Relaxed point defects in AlNbN2 (P63/mmc)

Each is one defect in a periodic cell, named by the atoms that it adds and removes. Nearby atoms may have rearranged, and its site needn't be the most stable one. Unless it was free, the lattice is the bulk crystal's, which may come from another functional.

One Al vacancy (Al23N48Nb24), relaxed in r2SCAN:
95
Lattice="-8.7576 -5.0562 0 8.7576 -5.0562 0 0 0 10.2465" pbc="T T T"
Al -1.412 -7.667 0
Al 1.412 -7.667 0
Al -5.934 -5.056 0
Al -2.919 -5.055 0
Al 0.001 -5.055 0
Al 2.92 -5.055 0
Al 5.935 -5.055 0
Al -4.378 -2.527 0
Al 4.379 -2.528 0
Al -1.411 -2.444 0
Al 1.412 -2.444 0
N -2.915 -8.428 1.127
N -4.371 -5.902 1.134
N -1.46 -5.89 1.134
N 1.461 -5.89 1.134
N 4.372 -5.902 1.134
N -5.842 -3.372 1.127
N -2.925 -3.374 1.134
N 0 -3.366 1.127
N 2.926 -3.374 1.134
N 0 -8.332 1.212
N -7.216 -5.945 1.211
N -1.54 -0.889 1.211
Nb -1.442 -9.278 2.53
Nb -7.314 -4.222 2.53
Nb 0.001 -1.665 2.53
Nb -5.819 -6.752 2.574
Nb -2.909 -6.741 2.559
Nb 0 -6.719 2.574
Nb 2.91 -6.742 2.559
Nb -4.384 -4.221 2.559
Nb -1.463 -4.204 2.559
Nb 1.464 -4.204 2.559
Nb 4.385 -4.22 2.559
Nb -2.938 -1.696 2.574
N -2.911 -8.431 3.992
N 0.001 -8.426 3.989
N -7.298 -5.898 3.989
N -4.371 -5.899 3.999
N -1.462 -5.891 3.999
N 1.463 -5.891 3.999
N 4.372 -5.899 3.999
N -5.846 -3.375 3.992
N -2.923 -3.376 3.999
N 0 -3.361 3.992
N 2.924 -3.376 3.999
N -1.459 -0.842 3.988
Al -1.456 -7.589 5.123
Al 1.457 -7.589 5.123
Al -5.844 -5.055 5.123
Al -2.919 -5.055 5.123
Al 0.001 -5.055 5.123
Al 2.92 -5.055 5.123
Al 5.845 -5.055 5.123
Al -4.378 -2.527 5.123
Al -1.456 -2.522 5.123
Al 1.457 -2.522 5.123
Al 4.379 -2.527 5.123
Al 0 0.001 5.123
N -2.923 -6.735 6.247
N 2.925 -6.735 6.247
N -4.371 -4.212 6.247
N -1.462 -4.22 6.247
N 1.463 -4.22 6.247
N 4.372 -4.212 6.247
N -1.459 -9.269 6.258
N -5.846 -6.736 6.255
N 0 -6.75 6.255
N -7.298 -4.213 6.258
N -2.911 -1.68 6.255
N 0.001 -1.684 6.258
Nb -2.938 -8.415 7.672
Nb 0.001 -8.446 7.717
Nb -7.314 -5.888 7.717
Nb -4.383 -5.89 7.688
Nb -1.463 -5.907 7.688
Nb 1.464 -5.907 7.688
Nb 4.385 -5.89 7.688
Nb -5.819 -3.359 7.672
Nb -2.909 -3.369 7.688
Nb 0 -3.392 7.672
Nb 2.91 -3.369 7.688
Nb -1.442 -0.832 7.717
N -1.54 -9.222 9.035
N -7.216 -4.166 9.035
N 0.001 -1.778 9.035
N -5.842 -6.739 9.119
N -2.925 -6.737 9.113
N 0.001 -6.745 9.119
N 2.927 -6.736 9.112
N -4.371 -4.209 9.113
N -1.46 -4.221 9.112
N 1.461 -4.221 9.112
N 4.372 -4.209 9.112
N -2.915 -1.682 9.119
